Relaxed structures from a DFT study of Ga on Ru's site at the I2 stacking fault on (0001) in Ru (P63/mmc)

They can include metastable forms and reference structures, such as a clean host or a free molecule. Learned potentials proposed many of the starting structures, and made any amorphous part.

A guest at one site (GaRu143), relaxed in r2SCAN:
144
Lattice="8.1128 -4.6839 0 0 9.3679 0 -1.3521 -0.7807 25.6536" pbc="T T T"
Ru 6.763 -3.903 2.086
Ru 2.706 -1.561 2.083
Ru 5.411 -1.561 2.089
Ru 1.353 0.781 2.1
Ru 4.057 0.782 2.086
Ru 6.762 0.782 2.089
Ru 0.001 3.123 2.083
Ru 2.705 3.122 2.086
Ru 5.408 3.122 2.087
Ru 1.354 5.466 2.089
Ru 4.058 5.465 2.089
Ru 0.002 7.809 2.086
Ru 4.06 -2.341 4.22
Ru 6.764 -2.34 4.229
Ru 0.003 0.002 4.219
Ru 2.708 0.002 4.22
Ru 5.413 0.002 4.219
Ru 1.356 2.345 4.22
Ru 4.059 2.343 4.231
Ru 6.762 2.342 4.22
Ru 0.002 4.687 4.22
Ru 2.708 4.687 4.219
Ru 5.41 4.685 4.22
Ru 1.355 7.028 4.229
Ru 6.762 -3.904 6.354
Ru 2.705 -1.561 6.353
Ru 5.413 -1.564 6.367
Ru 1.352 0.781 6.363
Ru 4.057 0.779 6.356
Ru 6.761 0.781 6.357
Ru 0.001 3.123 6.353
Ru 2.703 3.124 6.356
Ru 5.405 3.12 6.366
Ru 1.352 5.47 6.367
Ru 4.057 5.465 6.357
Ru 0 7.808 6.354
Ru 4.06 -2.342 8.467
Ru 6.77 -2.346 8.48
Ru 0.004 0.003 8.459
Ru 2.7 0.003 8.461
Ru 5.412 0 8.466
Ru 1.353 2.337 8.461
Ru 4.05 2.338 8.478
Ru 6.761 2.343 8.466
Ru 0.002 4.687 8.467
Ru 2.706 4.687 8.466
Ru 5.41 4.684 8.466
Ru 1.353 7.036 8.48
Ru 6.694 -3.919 10.615
Ru 2.736 -1.611 10.614
Ru 5.398 -1.565 10.604
Ru 4.105 0.764 10.615
Ru 6.752 0.776 10.596
Ru 5.402 3.119 10.604
Ru -0.027 3.174 10.614
Ru 2.714 3.173 10.615
Ru 1.344 5.457 10.604
Ru 4.048 5.459 10.596
Ru -0.047 7.757 10.615
Ga 1.348 0.778 10.679
Ru 5.439 -3.109 12.841
Ru 4.052 -0.771 12.826
Ru 6.77 -0.797 12.839
Ru 5.396 1.574 12.838
Ru 1.359 3.895 12.826
Ru 4.062 3.886 12.838
Ru 6.78 3.915 12.828
Ru 0.027 6.265 12.841
Ru 2.694 6.261 12.839
Ru 1.359 -0.82 12.862
Ru -0.031 1.587 12.862
Ru 2.748 1.587 12.861
Ru 4.056 -2.344 14.972
Ru 6.76 -2.343 14.964
Ru 0 0 14.97
Ru 2.703 0 14.969
Ru 5.408 -0.001 14.973
Ru 1.352 2.341 14.969
Ru 4.054 2.341 14.965
Ru 6.759 2.34 14.973
Ru -0.002 4.684 14.972
Ru 2.703 4.684 14.973
Ru 5.406 4.683 14.973
Ru 1.351 7.026 14.964
Ru 5.408 -3.122 17.084
Ru 1.351 -0.779 17.087
Ru 4.055 -0.78 17.078
Ru 6.76 -0.78 17.084
Ru 0.001 1.56 17.087
Ru 2.702 1.56 17.088
Ru 5.409 1.561 17.084
Ru 1.352 3.902 17.078
Ru 4.056 3.904 17.084
Ru 6.762 3.904 17.077
Ru 0 6.245 17.084
Ru 2.705 6.245 17.084
Ru 4.054 -2.344 19.223
Ru 6.757 -2.344 19.218
Ru -0.005 -0.003 19.225
Ru 2.702 -0.002 19.223
Ru 5.405 -0.003 19.225
Ru 1.349 2.341 19.223
Ru 4.053 2.34 19.217
Ru 6.758 2.341 19.223
Ru -0.003 4.683 19.223
Ru 2.7 4.683 19.225
Ru 5.406 4.682 19.223
Ru 1.349 7.024 19.218
Ru 5.407 -3.123 21.357
Ru 1.351 -0.781 21.357
Ru 4.056 -0.782 21.352
Ru 6.759 -0.782 21.355
Ru -0.001 1.561 21.357
Ru 2.704 1.561 21.358
Ru 5.407 1.56 21.354
Ru 1.351 3.903 21.352
Ru 4.054 3.902 21.354
Ru 6.759 3.903 21.353
Ru -0.001 6.245 21.357
Ru 2.703 6.244 21.355
Ru 4.055 -2.343 23.485
Ru 6.758 -2.343 23.481
Ru -0.003 -0.002 23.486
Ru 2.703 -0.001 23.484
Ru 5.406 -0.002 23.487
Ru 1.35 2.341 23.484
Ru 4.055 2.341 23.482
Ru 6.759 2.341 23.484
Ru -0.001 4.683 23.485
Ru 2.702 4.682 23.487
Ru 5.407 4.683 23.484
Ru 1.35 7.024 23.481
Ru 5.411 -3.122 25.614
Ru -1.349 -0.779 25.608
Ru 1.354 -0.779 25.61
Ru 4.059 -0.779 25.612
Ru 6.762 -0.78 25.614
Ru 0.002 1.562 25.61
Ru 2.706 1.562 25.615
Ru 5.411 1.562 25.614
Ru 1.354 3.905 25.612
Ru 4.058 3.905 25.614
Ru 0.002 6.247 25.614
Ru 2.706 6.246 25.614

A guest at one site (GaRu143), relaxed in r2SCAN:
144
Lattice="8.1128 -4.6839 0 0 9.3679 0 -1.3521 -0.7807 25.6536" pbc="T T T"
Ru 6.761 -3.903 2.089
Ru 2.704 -1.559 2.095
Ru 5.41 -1.56 2.084
Ru 1.355 0.782 2.088
Ru 4.059 0.782 2.083
Ru 6.762 0.782 2.082
Ru 0.002 3.121 2.095
Ru 2.707 3.124 2.083
Ru 5.413 3.125 2.096
Ru 1.354 5.465 2.084
Ru 4.058 5.465 2.082
Ru 0.001 7.807 2.089
Ru 4.059 -2.339 4.226
Ru 6.763 -2.334 4.212
Ru 0.004 0.002 4.237
Ru 2.713 0.001 4.213
Ru 5.412 0.002 4.219
Ru 1.358 2.349 4.213
Ru 4.061 2.345 4.225
Ru 6.761 2.339 4.215
Ru 0.004 4.685 4.226
Ru 2.708 4.686 4.219
Ru 5.406 4.686 4.215
Ru 1.361 7.024 4.212
Ru 6.765 -3.905 6.326
Ru 1.352 0.78 6.328
Ru 0 7.811 6.326
Ru 2.702 -1.56 6.357
Ru 5.408 -1.559 6.358
Ru 4.058 0.78 6.358
Ru 6.76 0.78 6.359
Ru 0 3.12 6.357
Ru 2.705 3.124 6.358
Ru 5.412 3.124 6.358
Ru 1.354 5.463 6.358
Ru 4.055 5.465 6.359
Ru 4.059 -2.341 8.471
Ru 6.766 -2.326 8.474
Ga 0.001 0 8.527
Ru 2.719 -0.01 8.474
Ru 5.411 0.001 8.474
Ru 4.057 2.343 8.47
Ru 6.748 2.34 8.475
Ru 1.35 2.36 8.474
Ru 0.002 4.685 8.471
Ru 2.706 4.685 8.474
Ru 5.4 4.674 8.475
Ru 1.369 7.023 8.474
Ru 2.691 -1.567 10.602
Ru 5.399 -1.577 10.607
Ru 4.039 0.786 10.607
Ru 6.765 0.779 10.608
Ru -0.012 3.114 10.602
Ru 2.701 3.105 10.607
Ru 5.4 3.118 10.603
Ru 1.334 5.464 10.607
Ru 4.057 5.469 10.608
Ru 6.709 -3.88 10.667
Ru 1.393 0.804 10.669
Ru -0.006 7.75 10.667
Ru 5.421 -3.125 12.815
Ru 1.35 -0.77 12.834
Ru 4.074 -0.775 12.846
Ru 6.764 -0.767 12.844
Ru 0.008 1.554 12.834
Ru 2.698 1.558 12.811
Ru 5.414 1.557 12.844
Ru 1.366 3.916 12.846
Ru 4.056 3.91 12.844
Ru 6.777 3.913 12.838
Ru 2.718 6.241 12.844
Ru 0.005 6.257 12.815
Ru 4.05 -2.34 14.975
Ru 6.755 -2.343 14.975
Ru -0.001 -0.001 14.976
Ru 2.704 0 14.974
Ru 5.407 -0.001 14.966
Ru 1.352 2.342 14.974
Ru 4.058 2.343 14.976
Ru 6.76 2.339 14.974
Ru -0.002 4.677 14.975
Ru 2.702 4.683 14.966
Ru 5.406 4.685 14.974
Ru 1.348 7.022 14.975
Ru 5.407 -3.122 17.081
Ru 1.352 -0.782 17.083
Ru 4.056 -0.781 17.089
Ru 6.76 -0.781 17.087
Ru -0.001 1.562 17.083
Ru 2.705 1.562 17.079
Ru 5.408 1.561 17.086
Ru 1.352 3.903 17.089
Ru 4.055 3.903 17.086
Ru 6.758 3.902 17.085
Ru 0 6.244 17.081
Ru 2.704 6.244 17.087
Ru 4.053 -2.343 19.222
Ru 6.757 -2.346 19.225
Ru -0.005 -0.003 19.22
Ru 2.7 -0.001 19.221
Ru 5.405 -0.002 19.214
Ru 1.349 2.339 19.221
Ru 4.054 2.341 19.224
Ru 6.758 2.341 19.224
Ru -0.003 4.681 19.222
Ru 2.7 4.682 19.214
Ru 5.406 4.682 19.224
Ru 1.347 7.025 19.225
Ru 5.406 -3.122 21.352
Ru 1.351 -0.781 21.355
Ru 4.055 -0.781 21.357
Ru 6.759 -0.782 21.355
Ru -0.001 1.561 21.355
Ru 2.703 1.561 21.352
Ru 5.407 1.559 21.355
Ru 1.351 3.903 21.357
Ru 4.054 3.903 21.355
Ru 6.76 3.903 21.363
Ru -0.001 6.243 21.352
Ru 2.702 6.244 21.355
Ru 4.054 -2.343 23.485
Ru 6.758 -2.343 23.486
Ru -0.002 -0.001 23.479
Ru 2.703 -0.001 23.484
Ru 5.407 -0.001 23.482
Ru 1.351 2.341 23.484
Ru 4.055 2.341 23.486
Ru 6.759 2.342 23.48
Ru -0.002 4.682 23.485
Ru 2.702 4.683 23.482
Ru 5.407 4.683 23.48
Ru 1.349 7.024 23.486
Ru 2.705 -3.121 25.612
Ru 5.412 -3.121 25.607
Ru -1.349 -0.779 25.622
Ru 1.353 -0.779 25.607
Ru 4.059 -0.779 25.613
Ru 0.002 1.561 25.607
Ru 2.708 1.563 25.61
Ru 5.411 1.564 25.608
Ru -1.35 3.903 25.612
Ru 1.354 3.905 25.613
Ru 4.06 3.904 25.608
Ru 0.003 6.247 25.607

A guest at one site (GaRu143), relaxed in r2SCAN:
144
Lattice="8.1128 -4.6839 0 0 9.3679 0 -1.3521 -0.7807 25.6536" pbc="T T T"
Ru 6.758 -3.901 2.082
Ru 2.706 -1.566 2.08
Ru 5.411 -1.561 2.09
Ru 1.354 0.782 2.101
Ru 4.064 0.784 2.081
Ru 6.762 0.782 2.084
Ru -0.003 3.126 2.08
Ru 2.711 3.128 2.081
Ru 5.409 3.123 2.088
Ru 1.354 5.467 2.09
Ru 4.058 5.465 2.084
Ru 0.001 7.802 2.082
Ru 4.062 -2.34 4.218
Ru 6.765 -2.339 4.223
Ru -0.002 -0.001 4.188
Ru 2.712 -0.001 4.187
Ru 5.413 0.001 4.219
Ru 1.355 2.349 4.187
Ru 4.061 2.345 4.223
Ru 6.762 2.344 4.218
Ru 0.004 4.688 4.218
Ru 2.707 4.687 4.219
Ru 5.411 4.684 4.218
Ru 1.357 7.028 4.223
Ga 1.354 0.782 6.34
Ru 6.742 -3.894 6.361
Ru 2.706 -1.582 6.363
Ru 5.406 -1.561 6.363
Ru 4.073 0.79 6.361
Ru 6.761 0.781 6.363
Ru -0.017 3.134 6.363
Ru 2.721 3.133 6.361
Ru 5.41 3.124 6.364
Ru 1.352 5.462 6.363
Ru 4.057 5.465 6.363
Ru -0.001 7.786 6.361
Ru 4.061 -2.342 8.479
Ru 6.762 -2.341 8.476
Ru 0.004 0.002 8.504
Ru 2.699 0.004 8.506
Ru 5.412 -0.002 8.478
Ru 1.353 2.335 8.506
Ru 4.059 2.343 8.475
Ru 6.759 2.342 8.479
Ru 0.002 4.688 8.479
Ru 2.704 4.688 8.478
Ru 5.408 4.682 8.479
Ru 1.354 7.027 8.476
Ru 6.746 -3.921 10.617
Ru 2.71 -1.566 10.619
Ru 5.397 -1.563 10.602
Ru 1.34 0.774 10.591
Ru 4.058 0.762 10.615
Ru 6.749 0.774 10.612
Ru -0.001 3.13 10.619
Ru 2.688 3.134 10.615
Ru 5.403 3.12 10.607
Ru 1.345 5.456 10.602
Ru 4.045 5.458 10.612
Ru -0.023 7.803 10.617
Ru 5.421 -3.118 12.841
Ru 1.361 -0.787 12.847
Ru 4.06 -0.774 12.836
Ru 6.773 -0.779 12.84
Ru -0.001 1.572 12.847
Ru 2.723 1.572 12.848
Ru 5.411 1.567 12.838
Ru 1.36 3.903 12.836
Ru 4.062 3.903 12.838
Ru 6.773 3.91 12.836
Ru 0.01 6.254 12.841
Ru 2.712 6.255 12.84
Ru 4.055 -2.343 14.974
Ru 6.759 -2.343 14.972
Ru -0.001 0 14.973
Ru 2.702 -0.001 14.97
Ru 5.407 -0.001 14.975
Ru 1.35 2.341 14.97
Ru 4.056 2.341 14.972
Ru 6.759 2.34 14.973
Ru -0.002 4.683 14.974
Ru 2.703 4.684 14.975
Ru 5.406 4.683 14.973
Ru 1.35 7.025 14.972
Ru 5.408 -3.124 17.085
Ru 1.351 -0.78 17.085
Ru 4.056 -0.78 17.082
Ru 6.759 -0.78 17.084
Ru 0 1.56 17.085
Ru 2.703 1.561 17.085
Ru 5.409 1.56 17.083
Ru 1.352 3.903 17.082
Ru 4.055 3.904 17.083
Ru 6.761 3.904 17.082
Ru -0.002 6.245 17.085
Ru 2.704 6.244 17.084
Ru 4.054 -2.343 19.222
Ru 6.757 -2.343 19.22
Ru -0.004 -0.003 19.228
Ru 2.702 -0.002 19.221
Ru 5.404 -0.003 19.223
Ru 1.349 2.341 19.221
Ru 4.054 2.34 19.219
Ru 6.757 2.341 19.222
Ru -0.002 4.682 19.222
Ru 2.7 4.682 19.223
Ru 5.406 4.681 19.222
Ru 1.349 7.024 19.22
Ru 5.407 -3.123 21.355
Ru 1.351 -0.781 21.352
Ru 4.055 -0.781 21.355
Ru 6.759 -0.781 21.354
Ru -0.001 1.561 21.352
Ru 2.704 1.561 21.355
Ru 5.407 1.561 21.354
Ru 1.351 3.903 21.355
Ru 4.055 3.903 21.354
Ru 6.76 3.903 21.353
Ru -0.001 6.244 21.355
Ru 2.703 6.244 21.354
Ru 4.055 -2.343 23.483
Ru 6.758 -2.344 23.478
Ru -0.001 -0.001 23.493
Ru 2.701 -0.001 23.479
Ru 5.407 -0.001 23.484
Ru 1.35 2.34 23.479
Ru 4.054 2.341 23.482
Ru 6.76 2.342 23.479
Ru -0.002 4.684 23.483
Ru 2.703 4.683 23.484
Ru 5.408 4.683 23.479
Ru 1.349 7.025 23.478
Ru 5.412 -3.122 25.617
Ru -1.35 -0.78 25.611
Ru 1.355 -0.78 25.611
Ru 4.059 -0.779 25.609
Ru 6.762 -0.779 25.609
Ru 0.002 1.564 25.611
Ru 2.705 1.562 25.616
Ru 5.411 1.562 25.609
Ru 1.355 3.905 25.609
Ru 4.058 3.905 25.609
Ru 0.003 6.248 25.617
Ru 2.707 6.246 25.609

A guest at one site (GaRu143), relaxed in r2SCAN:
144
Lattice="8.1128 -4.6839 0 0 9.3679 0 -1.3521 -0.7807 25.6536" pbc="T T T"
Ru 6.743 -3.893 2.089
Ru 2.707 -1.582 2.089
Ru 5.407 -1.559 2.089
Ga 1.354 0.782 2.094
Ru 4.076 0.79 2.089
Ru 6.762 0.782 2.089
Ru -0.017 3.135 2.089
Ru 2.722 3.135 2.089
Ru 5.412 3.125 2.088
Ru 1.353 5.462 2.089
Ru 4.058 5.465 2.089
Ru 0 7.786 2.089
Ru 4.061 -2.34 4.227
Ru 6.765 -2.339 4.222
Ru 5.412 0.001 4.228
Ru 4.06 2.344 4.222
Ru 6.763 2.344 4.227
Ru 0.004 4.687 4.227
Ru 2.707 4.687 4.228
Ru 5.412 4.684 4.227
Ru 1.357 7.029 4.222
Ru -0.001 -0.001 4.258
Ru 2.711 -0.001 4.259
Ru 1.355 2.348 4.259
Ru 1.353 0.781 6.35
Ru 6.757 -3.901 6.37
Ru 2.705 -1.566 6.372
Ru 5.411 -1.563 6.359
Ru 4.062 0.783 6.37
Ru 6.761 0.781 6.367
Ru -0.004 3.126 6.372
Ru 2.709 3.126 6.37
Ru 5.407 3.122 6.361
Ru 1.352 5.467 6.359
Ru 4.057 5.465 6.367
Ru 0 7.802 6.37
Ru 4.059 -2.341 8.479
Ru 6.763 -2.341 8.471
Ru 0.002 0.001 8.476
Ru 2.706 0.001 8.478
Ru 5.41 0.001 8.479
Ru 1.354 2.343 8.478
Ru 4.058 2.343 8.471
Ru 6.763 2.343 8.479
Ru 0.002 4.686 8.479
Ru 2.706 4.685 8.479
Ru 5.41 4.685 8.479
Ru 1.354 7.028 8.471
Ru 6.755 -3.912 10.613
Ru 2.698 -1.566 10.616
Ru 5.399 -1.563 10.609
Ru 1.343 0.775 10.596
Ru 4.05 0.772 10.613
Ru 6.751 0.775 10.607
Ru -0.007 3.119 10.616
Ru 2.694 3.121 10.613
Ru 5.402 3.119 10.612
Ru 1.346 5.457 10.609
Ru 4.047 5.459 10.607
Ru -0.01 7.806 10.613
Ru 5.42 -3.118 12.841
Ru 1.364 -0.781 12.839
Ru 4.064 -0.778 12.833
Ru 6.771 -0.779 12.837
Ru 0.005 1.572 12.839
Ru 2.714 1.567 12.841
Ru 5.413 1.568 12.836
Ru 1.358 3.908 12.833
Ru 4.065 3.904 12.836
Ru 6.767 3.907 12.833
Ru 0.01 6.253 12.841
Ru 2.711 6.254 12.837
Ru 4.055 -2.343 14.97
Ru 6.76 -2.343 14.969
Ru -0.002 -0.001 14.973
Ru 2.703 0 14.97
Ru 5.406 -0.002 14.971
Ru 1.351 2.341 14.97
Ru 4.054 2.341 14.969
Ru 6.759 2.341 14.969
Ru -0.001 4.683 14.97
Ru 2.702 4.683 14.971
Ru 5.407 4.683 14.969
Ru 1.351 7.026 14.969
Ru 5.408 -3.123 17.083
Ru 1.351 -0.78 17.079
Ru 4.056 -0.781 17.081
Ru 6.759 -0.78 17.081
Ru 0 1.56 17.079
Ru 2.703 1.561 17.084
Ru 5.409 1.56 17.081
Ru 1.352 3.903 17.081
Ru 4.056 3.904 17.081
Ru 6.761 3.904 17.078
Ru -0.001 6.245 17.083
Ru 2.704 6.244 17.081
Ru 4.054 -2.344 19.219
Ru 6.757 -2.345 19.214
Ru -0.003 -0.002 19.234
Ru 2.7 -0.002 19.216
Ru 5.405 -0.002 19.221
Ru 1.348 2.339 19.216
Ru 4.052 2.34 19.217
Ru 6.758 2.342 19.216
Ru -0.003 4.683 19.219
Ru 2.701 4.682 19.221
Ru 5.407 4.682 19.216
Ru 1.348 7.024 19.214
Ru 4.056 -0.781 21.35
Ru 1.352 3.903 21.35
Ru 5.408 -3.124 21.36
Ru 1.352 -0.782 21.352
Ru 6.758 -0.781 21.35
Ru -0.001 1.562 21.352
Ru 2.702 1.56 21.36
Ru 5.407 1.559 21.35
Ru 4.054 3.903 21.35
Ru 6.759 3.902 21.353
Ru -0.002 6.245 21.36
Ru 2.703 6.243 21.35
Ru 4.056 -2.344 23.487
Ru 6.755 -2.34 23.474
Ru -0.002 -0.001 23.494
Ru 2.707 0 23.475
Ru 5.406 -0.002 23.481
Ru 1.354 2.345 23.475
Ru 4.053 2.34 23.486
Ru 6.758 2.336 23.476
Ru -0.002 4.684 23.487
Ru 2.702 4.683 23.481
Ru 5.402 4.685 23.476
Ru 1.351 7.02 23.474
Ru 2.708 -3.122 25.609
Ru 5.412 -3.121 25.613
Ru 1.356 -0.781 25.579
Ru 4.059 -0.781 25.609
Ru 0.001 1.565 25.579
Ru 2.706 1.562 25.613
Ru 5.409 1.562 25.609
Ru -1.35 3.906 25.609
Ru 1.353 3.906 25.609
Ru 4.057 3.903 25.609
Ru 6.76 3.903 25.58
Ru 0.003 6.247 25.613

A guest at one site (GaRu143), relaxed in r2SCAN:
144
Lattice="8.1128 -4.6839 0 0 9.3679 0 -1.3521 -0.7807 25.6536" pbc="T T T"
Ru 6.76 -3.9 2.125
Ru 2.705 -1.561 2.089
Ru 5.408 -1.561 2.093
Ru 1.357 0.783 2.123
Ru 4.058 0.784 2.093
Ru 6.764 0.78 2.093
Ru 0.001 3.124 2.089
Ru 2.708 3.123 2.093
Ru 5.409 3.123 2.088
Ru 1.352 5.464 2.093
Ru 4.058 5.467 2.093
Ru 0.002 7.804 2.125
Ru 4.058 -2.339 4.221
Ru 6.763 -2.334 4.234
Ru 0.003 0.002 4.21
Ru 2.712 0 4.231
Ru 5.412 0.002 4.227
Ru 1.357 2.349 4.231
Ru 4.061 2.345 4.223
Ru 6.76 2.339 4.232
Ru 0.003 4.684 4.221
Ru 2.708 4.686 4.227
Ru 5.406 4.684 4.232
Ru 1.36 7.024 4.234
Ru 6.76 -3.903 6.365
Ru 2.704 -1.56 6.358
Ru 5.408 -1.559 6.366
Ru 1.353 0.781 6.365
Ru 4.058 0.78 6.366
Ru 6.76 0.78 6.367
Ru 0.001 3.122 6.358
Ru 2.704 3.124 6.366
Ru 5.41 3.124 6.358
Ru 1.354 5.463 6.366
Ru 4.056 5.464 6.367
Ru 0 7.806 6.365
Ru 4.056 -2.341 8.476
Ru 6.762 -2.341 8.48
Ru 0.001 0.001 8.467
Ru 2.705 0.001 8.479
Ru 5.41 0.001 8.475
Ru 1.353 2.342 8.479
Ru 4.059 2.344 8.477
Ru 6.762 2.344 8.479
Ru 0.001 4.683 8.476
Ru 2.706 4.685 8.475
Ru 5.411 4.684 8.479
Ru 1.354 7.027 8.48
Ru 6.749 -3.905 10.611
Ru 2.694 -1.566 10.607
Ru 5.4 -1.567 10.607
Ru 1.346 0.777 10.614
Ru 4.047 0.777 10.607
Ru 6.754 0.777 10.609
Ru -0.009 3.117 10.607
Ru 2.696 3.117 10.607
Ru 5.398 3.117 10.606
Ru 1.343 5.46 10.607
Ru 4.05 5.46 10.609
Ru -0.007 7.798 10.611
Ru 5.415 -3.118 12.834
Ru 1.36 -0.775 12.835
Ru 4.067 -0.774 12.839
Ru 6.768 -0.773 12.838
Ru 0.009 1.565 12.835
Ru 2.709 1.564 12.833
Ru 5.418 1.564 12.836
Ru 1.363 3.909 12.839
Ru 4.063 3.91 12.836
Ru 6.773 3.91 12.846
Ru 0.007 6.249 12.834
Ru 2.714 6.247 12.838
Ru 4.054 -2.342 14.969
Ru 6.759 -2.343 14.97
Ru -0.002 -0.001 14.967
Ru 2.703 -0.001 14.969
Ru 5.407 -0.001 14.969
Ru 1.351 2.341 14.969
Ru 4.056 2.342 14.97
Ru 6.759 2.342 14.966
Ru -0.001 4.682 14.969
Ru 2.703 4.683 14.969
Ru 5.408 4.683 14.966
Ru 1.351 7.025 14.97
Ru 5.409 -3.123 17.076
Ru 1.351 -0.781 17.077
Ru 4.056 -0.781 17.081
Ru 6.76 -0.782 17.081
Ru -0.001 1.56 17.077
Ru 2.705 1.562 17.079
Ru 5.408 1.562 17.077
Ru 1.352 3.903 17.081
Ru 4.057 3.903 17.077
Ru 6.761 3.903 17.093
Ru 0 6.245 17.076
Ru 2.702 6.245 17.081
Ru 4.053 -2.343 19.217
Ru 6.758 -2.346 19.226
Ru -0.002 -0.001 19.22
Ru 2.702 -0.002 19.216
Ru 5.405 -0.002 19.216
Ru 1.349 2.341 19.216
Ru 4.055 2.341 19.226
Ru 6.757 2.338 19.219
Ru -0.003 4.681 19.217
Ru 2.7 4.682 19.216
Ru 5.404 4.683 19.219
Ru 1.347 7.025 19.226
Ru 5.406 -3.118 21.345
Ru 1.356 -0.783 21.347
Ru 4.055 -0.781 21.35
Ru 0 1.566 21.347
Ru 5.403 1.556 21.348
Ru 1.351 3.903 21.35
Ru 4.049 3.901 21.348
Ru 0.003 6.241 21.345
Ru 6.76 -0.783 21.357
Ru 2.704 1.561 21.357
Ru 6.759 3.902 21.365
Ru 2.702 6.245 21.357
Ru 0 0 23.45
Ru 6.759 2.34 23.449
Ru 5.406 4.684 23.449
Ru 4.053 -2.342 23.48
Ru 6.758 -2.344 23.484
Ru 2.703 0 23.48
Ru 5.407 -0.003 23.48
Ru 1.351 2.341 23.48
Ru 4.055 2.341 23.484
Ru -0.002 4.681 23.48
Ru 2.7 4.684 23.48
Ru 1.348 7.024 23.484
Ru 2.709 -3.122 25.613
Ru 5.41 -3.1 25.613
Ru 1.373 -0.789 25.613
Ru 4.058 -0.779 25.613
Ru 0.003 1.584 25.613
Ru 2.704 1.561 25.613
Ru 5.395 1.552 25.613
Ru -1.349 3.907 25.613
Ru 1.354 3.904 25.613
Ru 4.041 3.896 25.613
Ga 6.762 3.904 25.618
Ru 0.02 6.235 25.613
